Relaxed point defects in PbZrO3 (Pbam)

Each is one defect in a periodic cell, named by the atoms that it adds and removes. Nearby atoms may have rearranged, and its site needn't be the most stable one. Unless it was free, the lattice is the bulk crystal's, which may come from another functional.

Zr in place of one O atom (O47Pb16Zr17, charge +6), loosely relaxed in r2SCAN:
80
Lattice="-5.9167 0 8.221 5.9167 0 8.221 0 11.8255 0" pbc="T T T"
O 0.078 2.818 1.686
O 0.008 8.887 1.731
Zr 1.395 4.174 1.97
O 0.37 6.019 2.267
O -0.066 11.729 2.354
Pb 2.309 8.24 3.995
O -1.353 1.777 4.108
O 1.364 4.291 4.096
O -1.125 7.294 4.145
Pb -1.171 10.304 4.06
O 1.511 10.293 4.068
Pb -1.966 4.238 4.161
Pb 1.217 1.28 4.304
Zr 0.577 6.163 4.371
O -3.102 6.014 5.809
O 2.378 6.135 5.752
O -0.126 11.658 5.787
O 2.757 0.214 6.041
O -2.944 8.867 5.97
O -3.094 0.129 6.057
Zr -4.361 10.368 6.087
Zr -1.532 1.449 6.16
Zr 4.393 1.424 6.206
Zr -4.482 4.491 6.246
O -0.224 5.603 6.15
O 3.019 8.911 6.188
O 0.327 2.589 6.302
O -2.709 3.17 6.299
O 3.348 3.251 6.266
Zr 1.545 4.165 6.316
Zr -1.579 7.431 6.291
O 0.138 8.642 6.285
Zr 1.491 10.393 6.259
Pb 1.673 7.311 7.804
Pb -4.648 1.425 8.043
Pb -1.62 4.449 8.128
O -4.7 10.677 8.135
O 4.728 1.092 8.208
O -1.171 1.222 8.214
O 1.753 4.676 8.238
O 4.248 7.063 8.185
Pb 4.739 10.356 8.179
O 1.295 10.699 8.237
O -4.129 4.796 8.266
O -1.8 6.964 8.274
Pb 1.311 1.423 8.427
Pb 4.219 4.397 8.427
Pb -4.439 7.516 8.445
Pb -1.223 10.614 8.469
O 0.154 8.83 9.846
O 3.107 3.05 10.098
O -2.952 8.822 10.077
O -2.94 0.086 10.197
O 0.234 2.774 10.158
O -2.707 3.27 10.206
Zr 4.434 7.396 10.243
Zr -1.165 7.505 10.163
Zr -4.392 10.51 10.163
Zr 4.382 1.431 10.295
Zr -1.521 1.591 10.275
Zr 1.417 4.479 10.294
Zr 1.617 10.327 10.304
O 2.932 0.018 10.401
O -0.17 5.755 10.393
O -0.123 11.676 10.402
O 3.03 5.859 10.531
O 3.017 8.806 10.478
O -1.443 7.623 12.25
O -1.285 1.704 12.334
O 1.159 10.052 12.3
Pb -1.162 10.631 12.278
Pb 1.235 1.633 12.372
O 1.573 4.084 12.355
Pb 1.702 7.477 12.38
Pb -1.48 4.348 12.507
O -0.165 11.649 14.14
O -0.248 5.663 14.188
Zr -1.322 7.408 14.39
O 0.28 2.724 14.492
O 0.131 8.698 14.683

Zr in place of one O atom (O47Pb16Zr17, charge -2), loosely relaxed in r2SCAN:
80
Lattice="-5.9167 0 8.221 5.9167 0 8.221 0 11.8255 0" pbc="T T T"
Zr 0.1 0.324 0.702
O 0.09 2.556 1.817
O 0.397 8.309 1.918
Zr 1.297 4.279 2.013
Zr -1.39 7.374 2.077
O -0.301 5.57 2.152
Pb -0.974 10.929 3.325
Pb 1.271 1.121 3.525
O 1.491 4.367 4.088
Pb 1.625 7.03 4.147
O -1.61 7.537 4.136
O -1.911 2.177 4.178
Pb -1.704 4.678 4.219
O 2.012 9.853 4.206
Zr -1.274 1.359 5.943
O -3.066 6 5.866
O -0.113 5.837 5.969
O 2.898 5.953 5.952
Zr 1.402 10.335 6.125
O 3.125 11.624 6.09
O -3.028 0.22 6.242
Zr 4.346 1.486 6.241
Zr 1.4 4.346 6.172
Zr -1.385 7.473 6.219
Zr -4.402 10.389 6.27
O -0.049 2.948 6.397
O 3.036 3.054 6.357
O -3.041 8.837 6.444
O -2.819 3.139 6.46
O 0.111 8.795 6.501
O 2.927 8.808 6.603
O 0.058 11.783 6.6
Pb -3.742 1.793 7.85
Pb -1.458 4.366 8.137
Pb 4.265 4.499 8.065
Pb 4.03 10.147 8.051
O -1.543 1.421 8.243
O -4.343 4.628 8.231
O 1.452 4.793 8.22
O -1.588 6.886 8.206
O 4.226 7.038 8.243
Pb -4.175 7.325 8.22
Pb 1.724 7.427 8.263
O 1.788 10.602 8.272
Pb 1.217 1.257 8.363
O 4.251 1.304 8.354
O -4.484 10.624 8.439
Pb -1.365 10.418 8.471
O -2.865 8.663 9.683
O 3.166 3.515 9.902
O -0.021 11.756 9.946
O 2.967 8.861 10.04
O 0.032 8.885 10.093
O -2.73 3.167 10.187
O 0.128 2.765 10.295
Zr 1.37 4.478 10.294
Zr -1.391 7.374 10.281
Zr -1.568 1.387 10.358
Zr -4.216 9.976 10.428
Zr 1.539 10.396 10.399
O 2.377 0.553 10.493
Zr 3.948 1.785 10.46
O -2.458 11.259 10.466
O -0.227 5.73 10.567
O -3.107 5.953 10.579
O 2.7 6.116 10.634
Pb -1.856 4.44 12.077
O 1.621 4.071 12.344
O -1.702 7.731 12.316
O -1.229 1.321 12.396
Pb 1.879 7.446 12.407
O 1.329 10.419 12.436
Pb 1.241 1.599 12.486
Pb -1.502 10.398 12.505
O -0.038 5.933 14.194
Zr -1.423 7.398 14.343
Zr 1.365 4.491 14.355
O 0.032 2.916 14.509
O -0.061 8.946 14.609
O 0.034 0.094 14.837

Zr in place of one O atom (O47Pb16Zr17, charge -4), loosely relaxed in r2SCAN:
80
Lattice="-5.9167 0 8.221 5.9167 0 8.221 0 11.8255 0" pbc="T T T"
O -0.001 8.79 1.917
Zr -1.403 7.361 2.014
Zr -1.441 1.361 2.134
O -0.096 5.771 2.142
O 0.169 2.756 2.296
Zr 1.366 10.308 2.253
O -0.064 11.821 2.995
Pb -1.769 4.312 3.9
O 1.679 4.176 4.089
Pb 1.805 7.391 4.128
O -1.518 7.592 4.07
Pb 1.314 1.55 4.223
O -1.741 1.823 4.158
O 1.273 9.9 4.285
Pb -1.216 10.348 4.442
O -2.952 5.889 5.798
O 2.914 5.911 5.896
O 2.843 0.104 5.985
O -3.117 8.712 6.02
O -3.031 11.755 5.99
O -0.073 11.78 5.958
Zr 1.426 4.417 6.141
O -0.004 5.868 6.124
Zr -1.479 7.281 6.095
Zr -1.601 1.478 6.164
Zr -4.473 4.498 6.239
Zr 1.648 10.331 6.22
O 0.177 2.757 6.28
O 3.184 3.115 6.261
O 2.81 8.682 6.36
O -0.128 8.917 6.398
O -2.799 3.132 6.525
O -1.33 1.194 8.221
Pb 1.086 1.387 8.213
O 4.547 1.702 8.227
Pb -4.81 2.234 8.225
Pb 4.186 4.154 8.219
Pb -1.752 4.457 8.219
O 1.718 4.601 8.221
O -3.92 5.145 8.224
O 4.137 7.013 8.222
Pb 1.812 7.262 8.221
O -1.724 7.431 8.221
Pb -4.23 7.967 8.227
Pb -1.086 9.82 8.217
O 1.205 10.615 8.22
Pb 5.528 11.033 8.216
Zr -3.317 11.699 8.217
O -2.796 3.136 9.926
O -0.133 8.92 10.037
O 2.808 8.68 10.078
O 0.173 2.758 10.158
O 3.181 3.12 10.186
Zr -4.472 4.499 10.204
Zr 1.645 10.332 10.219
Zr -1.603 1.476 10.275
Zr 1.421 4.412 10.3
O -0.002 5.872 10.313
Zr -1.48 7.281 10.347
O -3.119 8.71 10.429
O -3.031 11.755 10.447
O 2.853 0.094 10.459
O 2.911 5.911 10.549
O -0.068 11.782 10.485
O -2.956 5.894 10.65
Pb -1.221 10.343 11.995
Pb 1.302 1.543 12.218
O 1.266 9.887 12.151
O -1.737 1.812 12.287
Pb 1.807 7.376 12.303
O 1.669 4.185 12.354
O -1.503 7.591 12.373
Pb -1.767 4.299 12.54
O -0.063 11.813 13.438
O 0.168 2.753 14.15
Zr 1.376 10.298 14.176
Zr -1.435 1.35 14.315
O -0.094 5.775 14.31
Zr -1.402 7.363 14.427
O -0.013 8.81 14.545

Zr in place of one O atom (O47Pb16Zr17, charge +3, atomic moments summing to 0.5 μB), loosely relaxed in r2SCAN:
80
Lattice="-5.9167 0 8.221 5.9167 0 8.221 0 11.8255 0" pbc="T T T"
O 0.197 2.781 1.818
O -0.144 9.116 2.048
Zr 1.416 4.455 2.098
Zr -1.424 7.378 2.113
O -0.034 5.919 2.21
O -1.334 1.789 4.137
O 1.598 4.008 4.133
O -1.75 7.795 4.142
O 1.681 10.198 4.105
Pb 1.769 7.352 4.237
Pb 1.256 1.503 4.29
Pb -1.807 4.437 4.327
Pb -1.53 10.279 4.389
O 2.937 5.882 5.761
O -0.068 11.798 5.844
O -3.061 6.041 5.916
O -0.04 5.871 5.968
O 2.715 0.293 6.193
Zr -1.505 1.487 6.225
Zr 4.394 1.573 6.25
Zr 1.434 4.438 6.197
Zr -1.434 7.354 6.211
Zr -4.367 10.317 6.219
Zr 1.384 10.38 6.16
O 0.277 2.72 6.34
O -2.698 3.166 6.311
O -0.228 9.057 6.273
O -2.824 11.714 6.314
O 2.628 8.613 6.368
O 3.167 3.138 6.511
Pb 4.374 10.278 6.593
O -2.963 8.874 6.659
Pb -4.204 7.39 8.134
Pb -1.321 10.402 8.129
Pb -4.673 1.349 8.236
Pb 1.301 1.457 8.223
Pb 4.212 4.523 8.211
O 1.725 4.828 8.238
O 4.197 7.059 8.203
O 1.182 10.682 8.243
O -1.125 1.202 8.26
Pb -1.715 4.415 8.303
O -4.103 4.734 8.26
O -1.651 6.963 8.25
Pb 1.799 7.441 8.299
O 4.759 0.888 8.394
O -5.043 10.671 8.395
Zr 4.667 10.605 9.335
O 3.171 9.137 9.792
O -3.056 8.724 9.861
O -2.72 3.151 10.143
O 3.126 3.205 10.053
O -3.081 0.157 10.193
O 0.169 2.861 10.175
O 0.09 8.829 10.249
Zr -1.515 1.524 10.288
Zr 4.377 1.744 10.347
Zr 1.4 4.472 10.311
Zr -1.418 7.325 10.281
Zr -4.204 10.274 10.298
Zr 1.495 10.346 10.299
O 3.226 11.757 10.34
O 2.807 6.183 10.53
O -0.128 5.802 10.554
O 0.119 0.042 10.651
O -2.987 5.926 10.703
Pb -1.536 10.229 11.917
Pb -1.758 4.415 12.239
O -1.708 7.794 12.336
Pb 1.101 1.39 12.356
O -1.355 1.69 12.413
O 1.691 4.215 12.369
Pb 1.674 7.315 12.403
O 1.773 10.123 12.403
O 0.19 0.123 14.195
O -0.093 5.755 14.227
Zr 1.419 4.386 14.445
Zr -1.409 7.24 14.355
O 0.177 8.648 14.515
O 0.117 2.862 14.75

Zr in place of one O atom (O47Pb16Zr17, charge +1, atomic moments summing to 0.7 μB), loosely relaxed in r2SCAN:
80
Lattice="-5.9167 0 8.221 5.9167 0 8.221 0 11.8255 0" pbc="T T T"
O 0.159 2.819 1.832
O -0.081 9.072 2.007
Zr 1.415 4.448 2.097
Zr -1.423 7.387 2.112
O -0.016 5.937 2.188
Pb 1.136 1.156 3.911
O -1.437 1.832 4.146
O 1.562 4.107 4.127
O -1.706 7.801 4.142
O 1.711 10.244 4.122
Pb -1.828 4.432 4.319
Pb 1.747 7.275 4.262
Pb -1.475 10.355 4.402
O 2.994 5.834 5.732
O -0.034 0.01 5.834
O -3.029 6.022 5.898
O 0.037 5.945 5.98
O 2.717 0.359 6.23
Zr -1.493 1.504 6.222
Zr 4.36 1.584 6.223
Zr 1.427 4.392 6.164
Zr -1.413 7.378 6.207
Zr -4.396 10.309 6.241
Zr 1.463 10.359 6.169
O -2.731 3.158 6.341
O 2.557 8.459 6.333
O -0.213 9.071 6.314
O -2.856 11.749 6.281
O 0.137 2.859 6.514
O 3.144 3.154 6.562
O -2.982 8.85 6.626
Pb 4.307 10.285 6.689
Pb -4.218 7.393 8.134
Pb -1.29 10.407 8.131
Pb -4.693 1.324 8.231
Pb 1.302 1.443 8.171
Pb 4.203 4.538 8.212
O 1.74 4.9 8.236
O -1.603 6.975 8.242
O 4.184 7.074 8.207
O 1.144 10.681 8.249
O -1.152 1.128 8.268
Pb -1.706 4.405 8.291
O -4.126 4.745 8.251
Pb 1.745 7.398 8.271
O 4.76 0.891 8.4
O -4.9 10.656 8.37
Zr 4.709 10.601 9.403
O -3.068 8.657 9.859
O 3.2 9.15 9.869
O 3.109 3.214 10.015
O 0.137 2.91 10.104
O -2.734 3.139 10.132
O -3.086 0.195 10.249
O 0.103 8.822 10.235
Zr -1.487 1.527 10.287
Zr 4.353 1.731 10.338
Zr 1.403 4.481 10.302
Zr -1.41 7.343 10.274
Zr -4.154 10.265 10.295
Zr 1.495 10.352 10.309
O 3.192 11.779 10.326
O 0.138 0.073 10.634
O -0.106 5.822 10.578
O 2.842 6.151 10.574
O -2.948 5.903 10.69
Pb -1.522 10.2 12.017
Pb -1.759 4.437 12.224
O -1.686 7.799 12.335
Pb 1.122 1.352 12.403
O -1.315 1.701 12.407
O 1.696 4.175 12.363
Pb 1.7 7.345 12.431
O 1.733 10.153 12.402
O 0.172 0.154 14.229
O -0.079 5.769 14.199
Zr 1.406 4.384 14.449
Zr -1.418 7.252 14.355
O 0.194 8.607 14.529
O 0.098 2.882 14.756

Zr in place of one O atom (O47Pb16Zr17, charge +5, atomic moments summing to 0.5 μB), relaxed in r2SCAN:
80
Lattice="-5.9167 0 8.221 5.9167 0 8.221 0 11.8255 0" pbc="T T T"
O 0.028 8.794 1.772
O 0.243 2.775 2.037
Zr 1.438 4.52 2.081
Zr -1.437 7.352 2.082
O -0.189 5.747 2.299
Zr 1.205 10.328 2.269
O -0.131 11.799 2.489
Pb 1.17 1.576 3.931
Pb -1.711 4.295 3.933
O -1.371 1.844 4.126
O 1.65 4.155 4.126
O -1.778 7.772 4.148
O 1.801 9.957 4.1
Pb 1.688 7.236 4.209
Pb -1.552 10.263 4.448
O -0.089 5.733 5.937
O 2.782 6.073 5.927
O -0.051 11.737 5.895
Zr -1.488 1.528 6.129
O -3.176 6.208 6.084
Zr -1.36 7.174 6.102
O -0.021 8.83 6.112
Zr 1.563 10.396 6.094
O 2.882 0.091 6.156
Zr 4.354 1.449 6.189
Zr 1.446 4.355 6.2
O -3.143 0.15 6.28
O 3.223 3.201 6.272
O -2.737 3.158 6.402
O 3.024 8.914 6.531
O 0.142 2.789 6.551
O -3.095 9.488 6.935
O -1.423 0.971 8.224
Pb 1.212 1.312 8.229
O 4.699 1.462 8.223
Pb -4.752 1.925 8.214
Pb -1.707 4.281 8.22
O -4.43 4.439 8.22
Pb 4.281 4.413 8.22
O 1.805 4.733 8.22
O 4.236 6.993 8.217
Pb 1.906 7.248 8.226
O -1.48 7.36 8.214
Pb -4.132 7.67 8.217
Pb -0.65 9.57 8.215
Pb 4.182 10.173 8.215
O 1.484 10.495 8.22
Zr -2.825 11.236 8.233
O -3.021 9.484 9.606
O 0.142 2.795 9.895
O 3.033 8.92 9.906
O -2.733 3.161 10.036
O -3.155 0.168 10.173
O 3.224 3.204 10.172
Zr 1.445 4.362 10.242
O 2.89 0.089 10.295
Zr -1.487 1.535 10.318
Zr 4.356 1.455 10.255
Zr -1.369 7.178 10.325
O -0.011 8.829 10.322
Zr 1.564 10.396 10.347
O -3.172 6.191 10.364
O -0.092 5.74 10.499
O 2.775 6.086 10.499
O -0.043 11.742 10.528
Pb -1.583 10.231 11.927
Pb 1.683 7.244 12.227
O -1.367 1.838 12.32
O 1.657 4.168 12.316
O -1.784 7.773 12.284
O 1.817 9.955 12.342
Pb 1.166 1.583 12.521
Pb -1.708 4.301 12.517
O -0.109 11.822 13.99
O -0.188 5.755 14.134
Zr 1.205 10.331 14.167
O 0.235 2.793 14.403
Zr 1.437 4.53 14.362
Zr -1.441 7.357 14.354
O 0.022 8.794 14.654

Zr in place of one O atom (O47Pb16Zr17, charge -3, atomic moments summing to 0.7 μB), loosely relaxed in r2SCAN:
80
Lattice="-5.9167 0 8.221 5.9167 0 8.221 0 11.8255 0" pbc="T T T"
O -0.018 8.836 1.888
Zr -1.395 7.374 2.009
Zr -1.451 1.355 2.123
O -0.082 5.788 2.146
O 0.156 2.759 2.301
Zr 1.384 10.268 2.296
O -0.071 11.816 2.981
Pb -1.754 4.343 3.881
O 1.67 4.175 4.093
Pb 1.819 7.34 4.147
O -1.5 7.596 4.065
Pb 1.332 1.55 4.169
O -1.746 1.799 4.167
O 1.248 9.899 4.297
Pb -1.205 10.364 4.441
O -2.936 5.881 5.79
O 2.934 5.902 5.883
O 2.838 0.101 5.995
O -3.114 8.706 6.005
O -0.064 11.798 5.961
Zr -1.55 1.519 6.141
Zr 1.433 4.414 6.144
O 0.017 5.879 6.12
Zr -1.463 7.285 6.092
O -3.046 11.797 6.067
Zr -4.468 4.499 6.238
Zr 1.651 10.323 6.23
O 0.163 2.762 6.311
O 3.183 3.114 6.254
O 2.806 8.672 6.358
O -0.133 8.928 6.406
O -2.81 3.112 6.537
O -1.419 1.133 8.222
Pb 1.106 1.347 8.213
O 4.522 1.701 8.224
Pb -4.855 2.221 8.22
Pb 4.18 4.169 8.219
Pb -1.757 4.465 8.22
O 1.729 4.611 8.221
O -3.916 5.147 8.222
O 4.133 7.01 8.222
Pb 1.806 7.272 8.222
O -1.73 7.422 8.221
Pb -4.214 7.947 8.224
Pb -1.102 9.839 8.217
O 1.2 10.626 8.221
Pb 5.509 11.005 8.22
Zr -3.388 11.655 8.219
O -2.81 3.112 9.908
O -0.14 8.932 10.032
O 0.16 2.765 10.134
O 2.803 8.672 10.083
O 3.181 3.116 10.192
Zr -4.467 4.499 10.203
Zr 1.648 10.324 10.212
Zr -1.549 1.518 10.3
Zr 1.432 4.412 10.298
O 0.02 5.884 10.319
Zr -1.464 7.285 10.35
O -3.118 8.702 10.439
O -3.045 11.796 10.371
O 2.849 0.091 10.451
O -0.059 11.801 10.485
O 2.932 5.903 10.562
O -2.937 5.882 10.656
Pb -1.207 10.358 11.998
O 1.24 9.889 12.142
Pb 1.326 1.545 12.272
O -1.751 1.791 12.277
O 1.666 4.18 12.35
Pb 1.817 7.335 12.29
O -1.495 7.593 12.378
Pb -1.753 4.334 12.562
O -0.072 11.813 13.455
O 0.154 2.757 14.138
Zr 1.39 10.263 14.138
Zr -1.449 1.349 14.322
O -0.083 5.787 14.303
Zr -1.393 7.374 14.433
O -0.02 8.843 14.56

Zr in place of one O atom (O47Pb16Zr17, charge -5, atomic moments summing to 0.7 μB), loosely relaxed in r2SCAN:
80
Lattice="-5.9167 0 8.221 5.9167 0 8.221 0 11.8255 0" pbc="T T T"
Zr -1.352 7.327 2.026
O 0.067 8.755 1.977
O -0.123 5.701 2.096
Zr 1.387 10.289 2.259
O 0.181 2.771 2.38
O -0.093 11.795 2.903
Pb -1.715 4.201 4.023
Pb 1.31 1.553 4.088
O -1.679 1.75 4.137
O 1.689 4.266 4.107
Pb 1.861 7.414 4.094
O -1.527 7.478 4.067
O 1.265 9.933 4.267
Pb -1.203 10.358 4.372
O -3.043 5.982 5.883
O -3.054 8.751 5.936
O 2.829 0.096 5.953
O -0.11 11.71 5.966
Zr -1.468 1.488 6.118
O 0.247 2.702 6.124
O 3.265 3.215 6.128
Zr 1.466 4.463 6.143
O 2.834 6 6.098
Zr -1.459 7.269 6.122
O -3.009 11.808 6.053
Zr 4.381 1.388 6.187
Zr -4.452 4.454 6.229
O -0.09 5.775 6.204
Zr 1.646 10.334 6.216
O -2.671 3.201 6.274
O 2.897 8.757 6.311
O -0.109 8.878 6.381
O -1.599 1.352 8.221
Pb 1.355 1.63 8.219
O 3.584 1.742 8.225
Pb -5.128 2.079 8.202
O 1.532 4.127 8.221
Pb 4.218 4.168 8.219
Pb -1.733 4.307 8.219
O -3.931 4.902 8.227
O 4.238 7.208 8.222
O -1.741 7.462 8.221
Pb -4.208 8.056 8.224
Pb -1.058 9.85 8.22
O 1.272 10.461 8.222
Pb 5.54 11.172 8.219
Zr -3.298 11.724 8.217
Pb 1.933 7.425 8.269
O -0.107 8.875 10.05
O 2.892 8.761 10.107
O -2.673 3.199 10.152
Zr -4.444 4.458 10.225
O -0.095 5.773 10.22
Zr 1.644 10.345 10.229
Zr 4.388 1.393 10.25
Zr -1.477 1.492 10.327
O 0.237 2.708 10.338
O 3.257 3.215 10.326
Zr 1.462 4.459 10.301
O 2.812 6.019 10.304
Zr -1.463 7.268 10.325
O -3.013 11.806 10.377
O 2.847 0.086 10.503
O -3.053 8.751 10.507
O -0.106 11.714 10.478
O -3.043 5.98 10.586
Pb -1.201 10.35 12.067
O 1.259 9.92 12.171
O -1.72 1.736 12.304
O 1.699 4.306 12.337
Pb 1.313 1.546 12.35
Pb -1.697 4.202 12.447
Pb 1.853 7.403 12.377
O -1.502 7.486 12.375
O -0.091 11.798 13.527
O 0.166 2.78 14.004
Zr 1.39 10.288 14.18
O -0.125 5.699 14.354
Zr -1.361 7.332 14.423
O 0.074 8.752 14.467

Zr in place of one Pb atom (O48Pb15Zr17, charge +2), loosely relaxed in r2SCAN:
80
Lattice="-5.9167 0 8.221 5.9167 0 8.221 0 11.8255 0" pbc="T T T"
O -0.23 9.077 1.849
Zr -1.413 7.381 2.045
O 0.258 2.708 2.128
Zr 1.464 4.442 2.069
O -0.002 5.881 2.253
O 0.125 0.183 2.684
Zr 0.656 1.78 4.108
O -1.354 1.914 4.108
O 1.659 3.683 4.107
Pb -1.827 4.569 4.106
Pb 1.766 7.43 4.107
O -1.656 7.705 4.108
O 1.352 9.933 4.107
Pb -1.141 10.325 4.107
O 0.123 0.182 5.532
O 2.924 5.877 5.713
O -2.975 5.914 5.831
O 2.966 0.035 6.026
O -0.002 5.883 5.961
O -2.921 11.782 6.048
O 0.259 2.708 6.087
Zr 1.463 4.443 6.146
Zr 1.544 10.405 6.125
Zr -1.592 1.452 6.23
Zr 4.398 1.484 6.152
Zr -1.413 7.381 6.17
Zr -4.397 10.346 6.163
O -2.769 3.071 6.416
O 3.2 3.116 6.438
O -3.152 8.72 6.423
O 2.766 8.765 6.415
O -0.23 9.076 6.368
O -1.112 1.176 8.194
O 4.802 1.178 8.243
Pb -4.659 1.487 8.223
Pb 1.261 1.487 8.208
Pb -1.751 4.406 8.222
Pb 4.166 4.406 8.212
O 1.736 4.704 8.183
O -1.791 7.035 8.228
O 4.126 7.036 8.208
Pb -4.174 7.476 8.204
Pb 1.743 7.476 8.235
Pb 4.677 10.248 8.17
O -4.763 10.743 8.245
O 1.153 10.746 8.191
O -4.181 4.706 8.252
Pb -1.239 10.25 8.268
O -2.718 3.113 9.995
O 3.151 3.075 10.021
O 2.768 8.724 10.01
O -3.151 8.764 10.024
O -0.159 8.952 9.995
O 0.24 2.768 10.073
Zr 4.324 1.454 10.207
Zr -1.517 1.484 10.283
Zr 1.412 4.443 10.268
Zr -1.439 7.374 10.294
Zr 1.521 10.347 10.272
Zr -4.371 10.405 10.31
O -2.944 0.029 10.409
O -0.069 5.851 10.427
O 2.996 11.783 10.39
O 2.939 5.918 10.604
O -0.005 11.794 10.639
O -2.994 5.878 10.723
Pb 1.153 1.518 12.327
O -1.307 1.827 12.328
O 1.614 4.091 12.328
Pb -1.687 4.447 12.33
Pb 1.796 7.41 12.332
O -1.637 7.764 12.329
O 1.342 9.975 12.328
Pb -1.173 10.417 12.327
O -0.007 11.793 14.019
O -0.067 5.853 14.228
Zr 1.413 4.442 14.388
Zr -1.439 7.374 14.363
O 0.238 2.77 14.585
O -0.16 8.952 14.662

Zr in place of one Pb atom (O48Pb15Zr17, charge +1, atomic moments summing to 0.7 μB), loosely relaxed in r2SCAN:
80
Lattice="-5.9167 0 8.221 5.9167 0 8.221 0 11.8255 0" pbc="T T T"
O -0.227 9.063 1.854
O 0.24 2.756 2.121
Zr 1.467 4.472 2.059
Zr -1.417 7.388 2.057
O 0.004 5.894 2.254
O 0.099 0.16 2.604
O -1.463 1.77 4.107
Zr 0.683 1.914 4.107
O 1.758 3.79 4.106
Pb -1.79 4.476 4.108
Pb 1.784 7.476 4.107
O -1.669 7.717 4.108
O 1.357 9.945 4.107
Pb -1.134 10.402 4.103
O 0.1 0.163 5.611
O 2.951 5.876 5.735
O -2.956 5.893 5.826
O 0.006 5.898 5.962
O 0.233 2.763 6.088
Zr 1.529 10.426 6.128
O -2.929 11.759 6.102
O 3.042 11.783 6.15
Zr -1.587 1.43 6.207
Zr 4.401 1.476 6.163
Zr 1.465 4.47 6.157
Zr -1.416 7.39 6.16
Zr -4.408 10.337 6.163
O -2.772 3.069 6.424
O -3.169 8.703 6.419
O 2.743 8.745 6.396
O -0.226 9.063 6.363
O 3.183 3.093 6.453
O -1.099 1.175 8.195
O 4.814 1.179 8.24
Pb -4.66 1.475 8.224
Pb 1.256 1.468 8.214
Pb -1.755 4.393 8.207
Pb 4.162 4.393 8.225
O -4.172 4.725 8.246
O 1.745 4.722 8.189
O -1.792 7.046 8.224
O 4.126 7.046 8.214
Pb -4.177 7.479 8.216
Pb 1.739 7.481 8.223
Pb 4.655 10.269 8.176
O -4.781 10.731 8.236
O 1.136 10.733 8.199
Pb -1.262 10.271 8.263
O -2.737 3.089 9.973
O 3.15 3.074 10.016
O -3.173 8.743 10.043
O 2.75 8.706 10.017
O -0.18 8.971 10.004
O 0.231 2.777 10.076
Zr 4.329 1.431 10.227
Zr -1.516 1.478 10.273
Zr 1.419 4.448 10.274
Zr -1.438 7.375 10.287
Zr 1.508 10.336 10.273
Zr -4.387 10.426 10.306
O -2.872 11.779 10.283
O 2.986 11.762 10.335
O -0.035 5.883 10.408
O 2.957 5.896 10.612
O 0.012 11.804 10.648
O -2.965 5.875 10.699
Pb 1.154 1.525 12.326
O -1.319 1.807 12.328
O 1.6 4.083 12.329
Pb -1.718 4.43 12.334
Pb 1.81 7.384 12.332
O -1.639 7.767 12.329
O 1.336 9.969 12.328
Pb -1.171 10.416 12.327
O 0.01 11.804 14.007
O -0.037 5.883 14.247
Zr 1.418 4.447 14.383
Zr -1.439 7.377 14.371
O 0.227 2.781 14.583
O -0.181 8.971 14.655

Pb in place of one O atom (O47Pb17Zr16, charge +2), loosely relaxed in r2SCAN:
80
Lattice="-5.9167 0 8.221 5.9167 0 8.221 0 11.8255 0" pbc="T T T"
Pb -0.958 10.659 1.499
O 0.229 2.734 1.825
O 0.216 8.658 1.933
Zr 1.433 4.433 2.082
Zr -1.365 7.357 2.086
O -0.148 5.716 2.233
O -1.361 1.767 4.101
O 1.659 3.999 4.115
Pb -1.776 4.598 4.123
O -1.627 7.669 4.14
O 1.627 10.047 4.103
Pb 1.221 1.519 4.261
Pb 1.704 7.367 4.253
Pb -1.608 10.294 4.636
O 2.96 5.849 5.739
O -2.995 5.952 5.84
O -0.123 11.737 5.827
O 2.59 0.443 6.015
O 0.019 5.91 5.961
Zr 1.425 10.39 6.081
O -2.955 11.799 6.083
Zr -1.553 1.515 6.177
Zr 4.352 1.57 6.185
Zr 1.438 4.437 6.189
Zr -1.42 7.339 6.218
O 0.26 2.729 6.283
O -0.231 9.05 6.299
Zr -4.463 10.375 6.306
O -2.785 3.097 6.426
O 3.194 3.205 6.433
O 2.573 8.499 6.373
O -3.07 8.817 6.367
Pb 4.159 10.324 7.102
O -1.143 1.208 8.213
Pb -4.714 1.528 8.196
Pb 1.288 1.465 8.18
Pb 4.246 4.52 8.172
O -4.144 4.761 8.24
O 1.734 4.819 8.223
O -1.699 6.976 8.23
O 4.121 7.041 8.235
Pb -4.167 7.402 8.235
O 1.295 10.639 8.207
O 4.679 1.174 8.277
Pb -1.754 4.404 8.251
Pb 1.755 7.452 8.309
Pb -1.143 10.376 8.327
O -4.664 10.672 8.353
O -2.847 8.801 9.834
O 3.166 3.274 10.048
O -2.734 3.131 10.058
O -0.058 8.96 10.145
O 0.264 2.775 10.171
O 2.988 8.889 10.155
Zr -1.494 1.518 10.265
Zr 4.31 1.747 10.304
Zr 1.408 4.487 10.291
Zr -1.389 7.335 10.317
Zr -4.061 10.225 10.323
Zr 1.589 10.409 10.301
O -2.913 0.041 10.393
O 2.889 0.188 10.413
O -0.086 5.816 10.477
O -0.015 11.788 10.542
O -3.041 5.979 10.62
O 2.884 5.997 10.684
Pb -1.07 10.303 12.148
Pb 1.154 1.56 12.28
Pb -1.789 4.422 12.298
O -1.649 7.747 12.337
O -1.322 1.796 12.355
O 1.636 4.064 12.35
Pb 1.83 7.459 12.359
O 1.389 10.123 12.381
O -0.109 11.763 14.18
O -0.072 5.814 14.293
Zr -1.452 7.273 14.349
Zr 1.435 4.429 14.385
O 0.184 2.812 14.637
O -0.114 8.864 14.603
